Relaxed structures from a DFT study of these cases:
- a 2-atom Ir cluster on bare TiN(100)
- a single Ir adatom on bare TiN(100)
- a 3-atom Ir cluster on bare TiN(100)
- a 4-atom Ir cluster on bare TiN(100)
- a 5-atom Ir cluster on bare TiN(100)
- a 6-atom Ir cluster on bare TiN(100)

They can include metastable forms and reference structures, such as a clean host or a free molecule. Learned potentials proposed many of the starting structures, and made any amorphous part.

A slab (Ir4N52Ti52), relaxed in RPBE with the first 52 atoms held:
108
Lattice="10.77 0 0 0 10.77 0 0 0 24.9" pbc="T T F"
N 0 0 2
Ti 2.071 0.414 2
N 4.142 0.828 2
Ti 6.214 1.243 2
N 8.285 1.657 2
Ti 10.356 2.071 2
N 1.657 2.485 2
Ti 3.728 2.9 2
N 5.799 3.314 2
Ti 7.87 3.728 2
N 9.942 4.142 2
Ti 1.243 4.556 2
N 3.314 4.971 2
Ti 5.385 5.385 2
N 7.456 5.799 2
Ti 9.527 6.214 2
N 0.828 6.628 2
Ti 2.9 7.042 2
N 4.971 7.456 2
Ti 7.042 7.87 2
N 9.113 8.285 2
Ti 0.414 8.699 2
N 2.485 9.113 2
Ti 4.556 9.527 2
N 6.628 9.942 2
Ti 8.699 10.356 2
Ti 0 0 4.112
N 2.071 0.414 4.112
Ti 4.142 0.828 4.112
N 6.214 1.243 4.112
Ti 8.285 1.657 4.112
N 10.356 2.071 4.112
Ti 1.657 2.485 4.112
N 3.728 2.9 4.112
Ti 5.799 3.314 4.112
N 7.87 3.728 4.112
Ti 9.942 4.142 4.112
N 1.243 4.556 4.112
Ti 3.314 4.971 4.112
N 5.385 5.385 4.112
Ti 7.456 5.799 4.112
N 9.527 6.214 4.112
Ti 0.828 6.628 4.112
N 2.9 7.042 4.112
Ti 4.971 7.456 4.112
N 7.042 7.87 4.112
Ti 9.113 8.285 4.112
N 0.414 8.699 4.112
Ti 2.485 9.113 4.112
N 4.556 9.527 4.112
Ti 6.628 9.942 4.112
N 8.699 10.356 4.112
Ti 10.36 2.073 6.229
Ti 2.895 7.04 6.229
Ti 4.553 9.534 6.224
Ti 8.702 10.349 6.225
N 10.761 0.008 6.307
Ti 2.07 0.41 6.262
N 4.145 0.826 6.322
Ti 6.198 1.253 6.255
N 8.279 1.659 6.273
N 1.651 2.49 6.325
Ti 3.717 2.879 6.303
N 5.796 3.313 6.285
Ti 7.866 3.741 6.271
N 9.938 4.146 6.288
Ti 1.243 4.556 6.255
N 3.318 4.966 6.288
Ti 5.389 5.372 6.271
N 7.459 5.8 6.285
Ti 9.538 6.234 6.303
N 0.834 6.623 6.325
N 4.977 7.454 6.272
Ti 7.057 7.86 6.255
N 9.11 8.287 6.322
Ti 0.416 8.703 6.262
N 2.495 9.105 6.307
N 6.628 9.942 6.271
N 2.061 0.4 8.287
Ti 8.264 1.664 8.285
Ti 5.833 3.325 8.334
Ti 9.914 4.112 8.328
Ti 3.342 5.001 8.327
Ti 7.422 5.789 8.334
Ti 4.992 7.449 8.285
N 0.424 8.713 8.287
Ti 6.628 9.942 8.282
Ti 10.694 0.052 8.442
N 10.335 2.08 8.449
N 3.775 2.962 8.385
N 1.243 4.556 8.437
N 9.481 6.151 8.383
N 2.921 7.033 8.449
Ti 2.562 9.061 8.442
N 4.583 9.515 8.438
N 8.672 10.368 8.439
Ti 4.198 0.791 8.47
N 6.221 1.236 8.452
Ti 1.611 2.521 8.472
N 7.867 3.719 8.486
N 5.388 5.394 8.486
Ti 0.874 6.592 8.472
N 7.035 7.877 8.452
Ti 9.057 8.322 8.47
Ir 1.965 0.243 10.234
Ir 0.518 8.867 10.234
Ir 3.401 2.402 10.288
Ir 9.851 6.708 10.287

A slab (Ir4N52Ti52), relaxed in PBEsol with the first 52 atoms held:
108
Lattice="10.77 0 0 0 10.77 0 0 0 24.9" pbc="T T F"
N 0 0 2
Ti 2.071 0.414 2
N 4.142 0.828 2
Ti 6.214 1.243 2
N 8.285 1.657 2
Ti 10.356 2.071 2
N 1.657 2.485 2
Ti 3.728 2.9 2
N 5.799 3.314 2
Ti 7.87 3.728 2
N 9.942 4.142 2
Ti 1.243 4.556 2
N 3.314 4.971 2
Ti 5.385 5.385 2
N 7.456 5.799 2
Ti 9.527 6.214 2
N 0.828 6.628 2
Ti 2.9 7.042 2
N 4.971 7.456 2
Ti 7.042 7.87 2
N 9.113 8.285 2
Ti 0.414 8.699 2
N 2.485 9.113 2
Ti 4.556 9.527 2
N 6.628 9.942 2
Ti 8.699 10.356 2
Ti 0 0 4.112
N 2.071 0.414 4.112
Ti 4.142 0.828 4.112
N 6.214 1.243 4.112
Ti 8.285 1.657 4.112
N 10.356 2.071 4.112
Ti 1.657 2.485 4.112
N 3.728 2.9 4.112
Ti 5.799 3.314 4.112
N 7.87 3.728 4.112
Ti 9.942 4.142 4.112
N 1.243 4.556 4.112
Ti 3.314 4.971 4.112
N 5.385 5.385 4.112
Ti 7.456 5.799 4.112
N 9.527 6.214 4.112
Ti 0.828 6.628 4.112
N 2.9 7.042 4.112
Ti 4.971 7.456 4.112
N 7.042 7.87 4.112
Ti 9.113 8.285 4.112
N 0.414 8.699 4.112
Ti 2.485 9.113 4.112
N 4.556 9.527 4.112
Ti 6.628 9.942 4.112
N 8.699 10.356 4.112
N 10.757 0.01 6.243
Ti 2.07 0.411 6.209
Ti 6.197 1.255 6.192
N 8.276 1.662 6.216
Ti 10.356 2.076 6.171
Ti 3.719 2.881 6.247
N 5.799 3.313 6.229
Ti 7.864 3.743 6.205
N 9.937 4.146 6.231
Ti 1.243 4.557 6.193
N 3.318 4.967 6.231
Ti 5.391 5.37 6.205
N 7.457 5.8 6.229
Ti 9.536 6.232 6.247
Ti 2.9 7.037 6.171
N 4.979 7.451 6.216
Ti 7.058 7.858 6.192
Ti 0.415 8.702 6.209
N 2.498 9.103 6.243
Ti 4.556 9.532 6.167
N 6.628 9.942 6.214
Ti 8.699 10.351 6.167
N 4.147 0.824 6.258
N 1.649 2.491 6.26
N 0.836 6.622 6.26
N 9.108 8.289 6.258
N 2.054 0.39 8.176
Ti 8.263 1.664 8.186
Ti 5.832 3.324 8.231
Ti 9.913 4.114 8.226
Ti 3.343 4.999 8.226
Ti 7.423 5.789 8.231
Ti 4.992 7.449 8.186
N 0.431 8.724 8.176
Ti 6.628 9.942 8.183
Ti 10.684 0.059 8.314
Ti 4.204 0.781 8.337
N 6.219 1.235 8.336
N 10.331 2.083 8.333
Ti 1.598 2.523 8.337
N 3.779 2.968 8.275
N 1.243 4.557 8.326
N 9.477 6.146 8.275
Ti 0.887 6.59 8.337
N 2.924 7.03 8.333
N 7.036 7.878 8.336
Ti 9.052 8.333 8.337
Ti 2.571 9.054 8.314
N 4.586 9.513 8.324
N 8.669 10.371 8.325
N 7.865 3.72 8.366
N 5.39 5.393 8.365
Ir 1.957 0.232 10.076
Ir 3.374 2.36 10.107
Ir 9.881 6.753 10.107
Ir 0.528 8.88 10.075

A slab (Ir4N52Ti52), relaxed in RPBE with the first 52 atoms held:
108
Lattice="10.77 0 0 0 10.77 0 0 0 24.9" pbc="T T F"
N 0 0 2
Ti 2.071 0.414 2
N 4.142 0.828 2
Ti 6.214 1.243 2
N 8.285 1.657 2
Ti 10.356 2.071 2
N 1.657 2.485 2
Ti 3.728 2.9 2
N 5.799 3.314 2
Ti 7.87 3.728 2
N 9.942 4.142 2
Ti 1.243 4.556 2
N 3.314 4.971 2
Ti 5.385 5.385 2
N 7.456 5.799 2
Ti 9.527 6.214 2
N 0.828 6.628 2
Ti 2.9 7.042 2
N 4.971 7.456 2
Ti 7.042 7.87 2
N 9.113 8.285 2
Ti 0.414 8.699 2
N 2.485 9.113 2
Ti 4.556 9.527 2
N 6.628 9.942 2
Ti 8.699 10.356 2
Ti 0 0 4.112
N 2.071 0.414 4.112
Ti 4.142 0.828 4.112
N 6.214 1.243 4.112
Ti 8.285 1.657 4.112
N 10.356 2.071 4.112
Ti 1.657 2.485 4.112
N 3.728 2.9 4.112
Ti 5.799 3.314 4.112
N 7.87 3.728 4.112
Ti 9.942 4.142 4.112
N 1.243 4.556 4.112
Ti 3.314 4.971 4.112
N 5.385 5.385 4.112
Ti 7.456 5.799 4.112
N 9.527 6.214 4.112
Ti 0.828 6.628 4.112
N 2.9 7.042 4.112
Ti 4.971 7.456 4.112
N 7.042 7.87 4.112
Ti 9.113 8.285 4.112
N 0.414 8.699 4.112
Ti 2.485 9.113 4.112
N 4.556 9.527 4.112
Ti 6.628 9.942 4.112
N 8.699 10.356 4.112
Ti 10.352 2.078 6.248
Ti 5.385 5.391 6.234
Ti 7.049 7.868 6.242
N 0 0 6.281
Ti 2.074 0.419 6.26
N 4.135 0.822 6.324
Ti 6.212 1.249 6.275
N 8.294 1.652 6.325
N 1.65 2.485 6.319
Ti 3.724 2.893 6.272
N 5.797 3.325 6.284
Ti 7.875 3.723 6.27
N 9.946 4.145 6.316
Ti 1.251 4.556 6.263
N 3.31 4.975 6.317
N 7.46 5.805 6.317
Ti 9.523 6.207 6.274
N 0.826 6.626 6.277
Ti 2.893 7.039 6.26
N 4.97 7.462 6.281
N 9.114 8.286 6.281
Ti 0.413 8.694 6.273
N 2.486 9.112 6.274
Ti 4.565 9.537 6.251
N 6.63 9.935 6.314
Ti 8.689 10.359 6.258
N 6.222 1.203 8.238
N 3.679 2.896 8.283
N 7.913 3.745 8.282
N 5.374 5.436 8.348
Ti 0.831 6.634 8.304
Ti 4.965 7.462 8.295
Ti 9.123 8.284 8.304
Ti 2.474 9.102 8.297
Ti 0.012 10.758 8.3
Ti 1.642 2.492 8.402
Ti 5.785 3.386 8.434
Ti 9.947 4.157 8.398
Ti 3.308 4.991 8.449
N 4.538 9.509 8.435
Ti 6.63 9.928 8.437
N 8.727 10.344 8.441
N 2.072 0.393 8.472
Ti 4.114 0.772 8.496
Ti 8.33 1.615 8.5
N 10.366 2.057 8.477
N 1.22 4.568 8.455
Ti 7.463 5.819 8.454
N 9.54 6.235 8.451
N 2.9 7.037 8.487
N 7.043 7.868 8.486
N 0.415 8.695 8.477
Ir 6.191 1.373 10.196
Ir 4.052 3.042 10.253
Ir 7.515 3.738 10.253
Ir 5.856 3.028 12.021

A slab (Ir4N52Ti52), relaxed in PBEsol with the first 52 atoms held:
108
Lattice="10.77 0 0 0 10.77 0 0 0 24.9" pbc="T T F"
N 0 0 2
Ti 2.071 0.414 2
N 4.142 0.828 2
Ti 6.214 1.243 2
N 8.285 1.657 2
Ti 10.356 2.071 2
N 1.657 2.485 2
Ti 3.728 2.9 2
N 5.799 3.314 2
Ti 7.87 3.728 2
N 9.942 4.142 2
Ti 1.243 4.556 2
N 3.314 4.971 2
Ti 5.385 5.385 2
N 7.456 5.799 2
Ti 9.527 6.214 2
N 0.828 6.628 2
Ti 2.9 7.042 2
N 4.971 7.456 2
Ti 7.042 7.87 2
N 9.113 8.285 2
Ti 0.414 8.699 2
N 2.485 9.113 2
Ti 4.556 9.527 2
N 6.628 9.942 2
Ti 8.699 10.356 2
Ti 0 0 4.112
N 2.071 0.414 4.112
Ti 4.142 0.828 4.112
N 6.214 1.243 4.112
Ti 8.285 1.657 4.112
N 10.356 2.071 4.112
Ti 1.657 2.485 4.112
N 3.728 2.9 4.112
Ti 5.799 3.314 4.112
N 7.87 3.728 4.112
Ti 9.942 4.142 4.112
N 1.243 4.556 4.112
Ti 3.314 4.971 4.112
N 5.385 5.385 4.112
Ti 7.456 5.799 4.112
N 9.527 6.214 4.112
Ti 0.828 6.628 4.112
N 2.9 7.042 4.112
Ti 4.971 7.456 4.112
N 7.042 7.87 4.112
Ti 9.113 8.285 4.112
N 0.414 8.699 4.112
Ti 2.485 9.113 4.112
N 4.556 9.527 4.112
Ti 6.628 9.942 4.112
N 8.699 10.356 4.112
N -0.001 -0.001 6.223
Ti 2.072 0.42 6.198
Ti 6.212 1.251 6.222
Ti 10.354 2.078 6.191
Ti 3.722 2.89 6.222
N 5.796 3.326 6.224
Ti 7.877 3.722 6.221
Ti 1.25 4.555 6.203
Ti 5.385 5.393 6.179
Ti 9.523 6.207 6.21
N 0.826 6.625 6.22
Ti 2.894 7.041 6.195
N 4.97 7.462 6.223
Ti 7.048 7.869 6.185
N 9.114 8.285 6.223
Ti 0.413 8.693 6.204
N 2.485 9.113 6.218
Ti 4.566 9.535 6.193
Ti 8.688 10.357 6.197
N 4.134 0.819 6.263
N 8.295 1.651 6.264
N 1.65 2.486 6.256
N 9.948 4.145 6.255
N 3.31 4.977 6.255
N 7.46 5.805 6.255
N 6.629 9.934 6.253
N 6.223 1.195 8.138
N 3.673 2.899 8.183
N 7.919 3.749 8.182
Ti 0.829 6.631 8.201
Ti 4.965 7.462 8.196
Ti 9.123 8.286 8.201
Ti 2.475 9.102 8.195
Ti 0.011 10.758 8.198
Ti 1.64 2.491 8.286
Ti 5.783 3.393 8.309
Ti 9.95 4.157 8.284
N 1.219 4.569 8.343
Ti 3.309 4.995 8.318
N 5.373 5.44 8.257
Ti 7.459 5.823 8.321
N 9.541 6.235 8.337
N 4.537 9.507 8.327
Ti 6.631 9.926 8.312
N 8.729 10.342 8.331
N 2.071 0.392 8.351
Ti 4.11 0.766 8.362
Ti 8.336 1.61 8.364
N 10.366 2.056 8.357
N 2.898 7.037 8.36
N 7.045 7.868 8.361
N 0.416 8.694 8.354
Ir 6.186 1.392 10.048
Ir 4.072 3.022 10.1
Ir 7.504 3.711 10.1
Ir 5.853 3.041 11.827

A slab (Ir5N52Ti52, net moment 0.9 μB), relaxed in r2SCAN+rVV10 with the first 52 atoms held:
109
Lattice="10.77 0 0 0 10.77 0 0 0 24.9" pbc="T T F"
N 0 0 2
Ti 2.071 0.414 2
N 4.142 0.828 2
Ti 6.214 1.243 2
N 8.285 1.657 2
Ti 10.356 2.071 2
N 1.657 2.485 2
Ti 3.728 2.9 2
N 5.799 3.314 2
Ti 7.87 3.728 2
N 9.942 4.142 2
Ti 1.243 4.556 2
N 3.314 4.971 2
Ti 5.385 5.385 2
N 7.456 5.799 2
Ti 9.527 6.214 2
N 0.828 6.628 2
Ti 2.9 7.042 2
N 4.971 7.456 2
Ti 7.042 7.87 2
N 9.113 8.285 2
Ti 0.414 8.699 2
N 2.485 9.113 2
Ti 4.556 9.527 2
N 6.628 9.942 2
Ti 8.699 10.356 2
Ti 0 0 4.112
N 2.071 0.414 4.112
Ti 4.142 0.828 4.112
N 6.214 1.243 4.112
Ti 8.285 1.657 4.112
N 10.356 2.071 4.112
Ti 1.657 2.485 4.112
N 3.728 2.9 4.112
Ti 5.799 3.314 4.112
N 7.87 3.728 4.112
Ti 9.942 4.142 4.112
N 1.243 4.556 4.112
Ti 3.314 4.971 4.112
N 5.385 5.385 4.112
Ti 7.456 5.799 4.112
N 9.527 6.214 4.112
Ti 0.828 6.628 4.112
N 2.9 7.042 4.112
Ti 4.971 7.456 4.112
N 7.042 7.87 4.112
Ti 9.113 8.285 4.112
N 0.414 8.699 4.112
Ti 2.485 9.113 4.112
N 4.556 9.527 4.112
Ti 6.628 9.942 4.112
N 8.699 10.356 4.112
Ti 2.081 0.425 6.231
Ti 10.35 2.061 6.205
N 5.809 3.306 6.231
Ti 7.869 3.722 6.181
N 9.955 4.142 6.236
Ti 1.268 4.553 6.206
Ti 5.377 5.401 6.174
Ti 9.508 6.22 6.209
N 0.827 6.63 6.241
Ti 2.919 7.033 6.202
Ti 0.404 8.703 6.221
N 2.482 9.114 6.247
Ti 4.576 9.513 6.238
Ti 8.681 10.354 6.237
N 0 10.768 6.247
N 4.143 0.822 6.292
Ti 6.213 1.24 6.296
N 8.286 1.649 6.285
N 1.657 2.485 6.272
Ti 3.742 2.914 6.264
N 3.304 4.977 6.255
N 7.466 5.803 6.255
N 4.966 7.464 6.278
Ti 7.026 7.856 6.281
N 9.107 8.284 6.268
N 6.627 9.933 6.287
N 5.378 5.378 8.083
N 7.952 3.747 8.211
Ti 9.958 4.155 8.218
Ti 0.814 6.63 8.226
Ti 2.461 9.111 8.239
Ti 0.007 10.76 8.246
Ti 4.089 0.775 8.345
N 6.2 1.184 8.349
Ti 1.624 2.489 8.302
N 3.687 2.856 8.285
N 1.235 4.574 8.336
N 2.848 7.067 8.335
Ti 9.147 8.274 8.28
Ti 6.636 9.924 8.332
N 2.057 0.403 8.399
Ti 8.325 1.667 8.409
N 10.352 2.072 8.397
Ti 5.858 3.409 8.357
Ti 7.47 5.738 8.43
N 9.541 6.193 8.354
N 7.078 7.898 8.425
N 0.408 8.696 8.391
N 4.532 9.503 8.381
N 8.717 10.348 8.366
Ti 3.303 5.03 8.469
Ti 4.916 7.388 8.5
Ir 4.072 3.389 10.14
Ir 6.478 1.93 10.192
Ir 6.599 7.015 10.276
Ir 6.344 4.404 10.723
Ir 4.352 5.908 10.745

A slab (Ir5N52Ti52), relaxed in r2SCAN+rVV10 with the first 52 atoms held:
109
Lattice="10.77 0 0 0 10.77 0 0 0 24.9" pbc="T T F"
N 0 0 2
Ti 2.071 0.414 2
N 4.142 0.828 2
Ti 6.214 1.243 2
N 8.285 1.657 2
Ti 10.356 2.071 2
N 1.657 2.485 2
Ti 3.728 2.9 2
N 5.799 3.314 2
Ti 7.87 3.728 2
N 9.942 4.142 2
Ti 1.243 4.556 2
N 3.314 4.971 2
Ti 5.385 5.385 2
N 7.456 5.799 2
Ti 9.527 6.214 2
N 0.828 6.628 2
Ti 2.9 7.042 2
N 4.971 7.456 2
Ti 7.042 7.87 2
N 9.113 8.285 2
Ti 0.414 8.699 2
N 2.485 9.113 2
Ti 4.556 9.527 2
N 6.628 9.942 2
Ti 8.699 10.356 2
Ti 0 0 4.112
N 2.071 0.414 4.112
Ti 4.142 0.828 4.112
N 6.214 1.243 4.112
Ti 8.285 1.657 4.112
N 10.356 2.071 4.112
Ti 1.657 2.485 4.112
N 3.728 2.9 4.112
Ti 5.799 3.314 4.112
N 7.87 3.728 4.112
Ti 9.942 4.142 4.112
N 1.243 4.556 4.112
Ti 3.314 4.971 4.112
N 5.385 5.385 4.112
Ti 7.456 5.799 4.112
N 9.527 6.214 4.112
Ti 0.828 6.628 4.112
N 2.9 7.042 4.112
Ti 4.971 7.456 4.112
N 7.042 7.87 4.112
Ti 9.113 8.285 4.112
N 0.414 8.699 4.112
Ti 2.485 9.113 4.112
N 4.556 9.527 4.112
Ti 6.628 9.942 4.112
N 8.699 10.356 4.112
Ti 2.076 0.406 6.213
Ti 6.215 1.25 6.217
Ti 10.348 2.061 6.217
N 1.655 2.484 6.242
Ti 3.739 2.891 6.217
Ti 7.862 3.724 6.213
N 9.94 4.144 6.242
Ti 1.243 4.556 6.215
N 3.315 4.969 6.242
Ti 5.393 5.389 6.213
Ti 9.517 6.222 6.217
N 0.831 6.629 6.242
Ti 2.908 7.052 6.217
Ti 7.04 7.863 6.217
Ti 0.41 8.707 6.213
Ti 4.55 9.529 6.217
N 6.628 9.941 6.231
Ti 8.706 10.354 6.217
N 0.007 0.002 6.277
N 4.134 0.834 6.278
N 8.29 1.666 6.278
N 5.798 3.321 6.277
N 7.458 5.793 6.277
N 4.965 7.447 6.278
N 9.122 8.279 6.278
N 2.479 9.111 6.277
N 6.202 1.295 8.187
Ti 1.644 2.495 8.233
Ti 9.952 4.155 8.233
Ti 3.304 4.958 8.233
Ti 0.841 6.618 8.233
N 7.053 7.818 8.187
N 4.504 9.516 8.187
N 8.751 10.367 8.187
Ti 5.796 3.32 8.35
Ti 7.46 5.793 8.35
Ti 2.479 9.11 8.35
Ti 6.628 9.941 8.318
Ti 0.006 0.003 8.35
N 2.049 0.433 8.376
Ti 4.095 0.862 8.421
Ti 8.318 1.704 8.421
N 10.363 2.1 8.369
N 3.699 2.907 8.368
N 7.89 3.751 8.376
N 1.243 4.556 8.377
N 5.366 5.362 8.376
N 9.557 6.206 8.368
N 2.893 7.012 8.369
Ti 4.937 7.409 8.421
Ti 9.16 8.251 8.421
N 0.437 8.68 8.376
Ir 6.248 1.016 10.123
Ir 7.008 8.097 10.123
Ir 4.784 9.562 10.123
Ir 8.472 10.321 10.123
Ir 6.628 9.94 11.895

A slab (Ir5N52Ti52, net moment 0.6 μB), relaxed in RPBE with the first 52 atoms held:
109
Lattice="10.77 0 0 0 10.77 0 0 0 24.9" pbc="T T F"
N 0 0 2
Ti 2.071 0.414 2
N 4.142 0.828 2
Ti 6.214 1.243 2
N 8.285 1.657 2
Ti 10.356 2.071 2
N 1.657 2.485 2
Ti 3.728 2.9 2
N 5.799 3.314 2
Ti 7.87 3.728 2
N 9.942 4.142 2
Ti 1.243 4.556 2
N 3.314 4.971 2
Ti 5.385 5.385 2
N 7.456 5.799 2
Ti 9.527 6.214 2
N 0.828 6.628 2
Ti 2.9 7.042 2
N 4.971 7.456 2
Ti 7.042 7.87 2
N 9.113 8.285 2
Ti 0.414 8.699 2
N 2.485 9.113 2
Ti 4.556 9.527 2
N 6.628 9.942 2
Ti 8.699 10.356 2
Ti 0 0 4.112
N 2.071 0.414 4.112
Ti 4.142 0.828 4.112
N 6.214 1.243 4.112
Ti 8.285 1.657 4.112
N 10.356 2.071 4.112
Ti 1.657 2.485 4.112
N 3.728 2.9 4.112
Ti 5.799 3.314 4.112
N 7.87 3.728 4.112
Ti 9.942 4.142 4.112
N 1.243 4.556 4.112
Ti 3.314 4.971 4.112
N 5.385 5.385 4.112
Ti 7.456 5.799 4.112
N 9.527 6.214 4.112
Ti 0.828 6.628 4.112
N 2.9 7.042 4.112
Ti 4.971 7.456 4.112
N 7.042 7.87 4.112
Ti 9.113 8.285 4.112
N 0.414 8.699 4.112
Ti 2.485 9.113 4.112
N 4.556 9.527 4.112
Ti 6.628 9.942 4.112
N 8.699 10.356 4.112
Ti 10.35 2.061 6.243
Ti 7.867 3.728 6.22
Ti 1.268 4.553 6.245
Ti 5.378 5.4 6.215
Ti 2.921 7.032 6.238
Ti 2.081 0.424 6.28
N 4.144 0.824 6.33
Ti 6.213 1.241 6.342
N 8.284 1.65 6.326
N 1.658 2.486 6.311
Ti 3.741 2.916 6.311
N 5.807 3.306 6.279
N 9.953 4.143 6.272
N 3.306 4.977 6.295
N 7.463 5.804 6.298
Ti 9.506 6.221 6.251
N 0.828 6.63 6.275
N 4.968 7.463 6.318
Ti 7.025 7.855 6.312
N 9.105 8.283 6.303
Ti 0.405 8.702 6.264
N 2.483 9.111 6.283
Ti 4.575 9.51 6.283
N 6.627 9.934 6.327
Ti 8.684 10.352 6.282
N 0 10.768 6.283
N 5.38 5.383 8.16
N 7.944 3.746 8.287
Ti 9.956 4.155 8.279
Ti 0.813 6.63 8.287
Ti 9.149 8.275 8.341
Ti 2.461 9.11 8.304
Ti 0.008 10.759 8.311
Ti 4.091 0.769 8.404
Ti 1.617 2.487 8.366
N 3.689 2.858 8.373
Ti 5.855 3.403 8.447
N 1.234 4.574 8.416
N 9.539 6.194 8.441
N 2.851 7.065 8.423
Ti 6.639 9.923 8.396
N 8.718 10.348 8.45
N 2.055 0.4 8.487
N 6.202 1.185 8.453
Ti 8.329 1.664 8.463
N 10.352 2.073 8.485
Ti 7.464 5.743 8.529
N 7.079 7.897 8.539
N 0.408 8.695 8.476
N 4.534 9.499 8.465
Ti 3.303 5.031 8.561
Ti 4.92 7.389 8.603
Ir 6.489 1.929 10.335
Ir 4.051 3.374 10.262
Ir 6.604 7.039 10.431
Ir 6.362 4.417 10.856
Ir 4.332 5.911 10.881

A slab (Ir5N52Ti52), relaxed in PBEsol with the first 52 atoms held:
109
Lattice="10.77 0 0 0 10.77 0 0 0 24.9" pbc="T T F"
N 0 0 2
Ti 2.071 0.414 2
N 4.142 0.828 2
Ti 6.214 1.243 2
N 8.285 1.657 2
Ti 10.356 2.071 2
N 1.657 2.485 2
Ti 3.728 2.9 2
N 5.799 3.314 2
Ti 7.87 3.728 2
N 9.942 4.142 2
Ti 1.243 4.556 2
N 3.314 4.971 2
Ti 5.385 5.385 2
N 7.456 5.799 2
Ti 9.527 6.214 2
N 0.828 6.628 2
Ti 2.9 7.042 2
N 4.971 7.456 2
Ti 7.042 7.87 2
N 9.113 8.285 2
Ti 0.414 8.699 2
N 2.485 9.113 2
Ti 4.556 9.527 2
N 6.628 9.942 2
Ti 8.699 10.356 2
Ti 0 0 4.112
N 2.071 0.414 4.112
Ti 4.142 0.828 4.112
N 6.214 1.243 4.112
Ti 8.285 1.657 4.112
N 10.356 2.071 4.112
Ti 1.657 2.485 4.112
N 3.728 2.9 4.112
Ti 5.799 3.314 4.112
N 7.87 3.728 4.112
Ti 9.942 4.142 4.112
N 1.243 4.556 4.112
Ti 3.314 4.971 4.112
N 5.385 5.385 4.112
Ti 7.456 5.799 4.112
N 9.527 6.214 4.112
Ti 0.828 6.628 4.112
N 2.9 7.042 4.112
Ti 4.971 7.456 4.112
N 7.042 7.87 4.112
Ti 9.113 8.285 4.112
N 0.414 8.699 4.112
Ti 2.485 9.113 4.112
N 4.556 9.527 4.112
Ti 6.628 9.942 4.112
N 8.699 10.356 4.112
Ti 2.081 0.424 6.212
Ti 10.355 2.062 6.185
N 1.657 2.485 6.248
Ti 3.738 2.913 6.249
N 5.808 3.306 6.207
Ti 7.872 3.722 6.162
N 9.954 4.142 6.214
Ti 1.264 4.553 6.188
N 3.302 4.978 6.237
Ti 5.377 5.404 6.15
N 7.467 5.802 6.236
Ti 9.511 6.221 6.192
N 0.827 6.63 6.219
Ti 2.916 7.034 6.186
N 9.108 8.282 6.246
Ti 0.403 8.701 6.198
N 2.481 9.113 6.227
Ti 4.576 9.516 6.218
Ti 8.683 10.35 6.216
N 0 10.768 6.225
N 4.141 0.823 6.265
Ti 6.21 1.237 6.28
N 8.286 1.648 6.262
N 4.965 7.464 6.262
Ti 7.029 7.858 6.273
N 6.628 9.934 6.268
N 5.385 5.374 8.055
N 7.956 3.742 8.202
Ti 9.959 4.153 8.183
Ti 0.813 6.628 8.191
Ti 9.152 8.279 8.24
Ti 2.459 9.111 8.204
Ti 0.007 10.759 8.207
Ti 4.088 0.767 8.292
N 6.203 1.186 8.335
Ti 8.335 1.667 8.323
Ti 1.616 2.486 8.254
N 3.679 2.854 8.268
Ti 5.851 3.417 8.291
N 1.232 4.571 8.309
N 9.544 6.194 8.326
N 2.848 7.068 8.323
N 4.53 9.508 8.35
Ti 6.644 9.93 8.295
N 8.719 10.348 8.343
N 2.054 0.4 8.367
N 10.352 2.069 8.36
Ti 3.297 5.03 8.4
Ti 7.477 5.73 8.364
Ti 4.909 7.397 8.424
N 7.08 7.898 8.408
N 0.409 8.697 8.355
Ir 4.08 3.398 10.097
Ir 6.428 1.953 10.154
Ir 6.604 7.048 10.211
Ir 6.366 4.45 10.614
Ir 4.369 5.914 10.632
